Relaxed crystal structures

HgC4N2H4Br2 (C2/m), relaxed in r2SCAN+D4:
{"group": "C2/m", "cell": {"a": 12.336, "b": 7.714, "c": 3.93, "beta": 94.55}, "sites": [["Hg", "2a", 0, 0, 0], ["C", "8j", 0.0877, 0.41, 0.9245], ["N", "4g", 0, 0.3216, 0], ["H", "8j", 0.1582, 0.3369, 0.8611], ["Br", "4i", 0.1617, 0, 0.5284]]}

CuC3N3H4Br (P-1), relaxed in r2SCAN+D4:
{"group": "P-1", "cell": {"a": 6.152, "b": 6.689, "c": 7.359, "alpha": 83.15, "beta": 71.48, "gamma": 86.86}, "sites": [["Cu", "2i", 0.016, 0.2593, 0.4762], ["C", "2i", 0.2811, 0.8082, 0.7647], ["C", "2i", 0.341, 0.1278, 0.6955], ["C", "2i", 0.4467, 0.0515, 0.0911], ["N", "2i", 0.1627, 0.8764, 0.6493], ["N", "2i", 0.2, 0.082, 0.606], ["N", "2i", 0.396, 0.9606, 0.7963], ["H", "2i", 0.2896, 0.6549, 0.8266], ["H", "2i", 0.2879, 0.9785, 0.18], ["H", "2i", 0.4096, 0.2746, 0.6891], ["H", "2i", 0.4112, 0.2105, 0.0577], ["Br", "2i", 0.2299, 0.5423, 0.2554]]}

ThCCl (C2/m), relaxed in r2SCAN+D4:
{"group": "C2/m", "cell": {"a": 7.377, "b": 3.775, "c": 9.473, "beta": 94.51}, "sites": [["Th", "4i", 0.1492, 0, 0.152], ["C", "4i", 0.4281, 0, 0.0447], ["Cl", "4i", 0.1677, 0, 0.6534]]}

ThCCl (C2/m), relaxed in r2SCAN+rVV10:
{"group": "C2/m", "cell": {"a": 7.366, "b": 3.771, "c": 9.386, "beta": 94.5}, "sites": [["Th", "4i", 0.1488, 0, 0.1537], ["C", "4i", 0.4284, 0, 0.0454], ["Cl", "4i", 0.1675, 0, 0.6501]]}

CdC2N2H10Cl4 (P21/c), relaxed in r2SCAN+D4:
{"group": "P2_1/c", "cell": {"a": 8.636, "b": 7.325, "c": 7.254, "beta": 92.63}, "sites": [["N", "4e", 0.2832, 0.0196, 0.4727], ["H", "4e", 0.1935, 0.5493, 0.0323], ["H", "4e", 0.2707, 0.4932, 0.831], ["H", "4e", 0.2723, 0.1575, 0.5015], ["H", "4e", 0.439, 0.6971, 0.0136], ["H", "4e", 0.4402, 0.5337, 0.1939], ["Cd", "2a", 0, 0, 0], ["C", "4e", 0.4351, 0.5515, 0.0444], ["Cl", "4e", 0.0399, 0.7015, 0.2028], ["Cl", "4e", 0.2957, 0.0501, 0.0305]]}

Er2CI2 (P-3m1), relaxed in r2SCAN+D4:
{"group": "P-3m1", "cell": {"a": 3.815, "c": 10.488}, "sites": [["Er", "2d", "1/3", "2/3", 0.1222], ["C", "1a", 0, 0, 0], ["I", "2d", "1/3", "2/3", 0.6744]]}

LaCCl (C2/m), relaxed in r2SCAN+D4:
{"group": "C2/m", "cell": {"a": 7.34, "b": 4.05, "c": 9.484, "beta": 94.8}, "sites": [["La", "4i", 0.1457, 0, 0.1662], ["C", "4i", 0.4286, 0, 0.0379], ["Cl", "4i", 0.1756, 0, 0.6517]]}
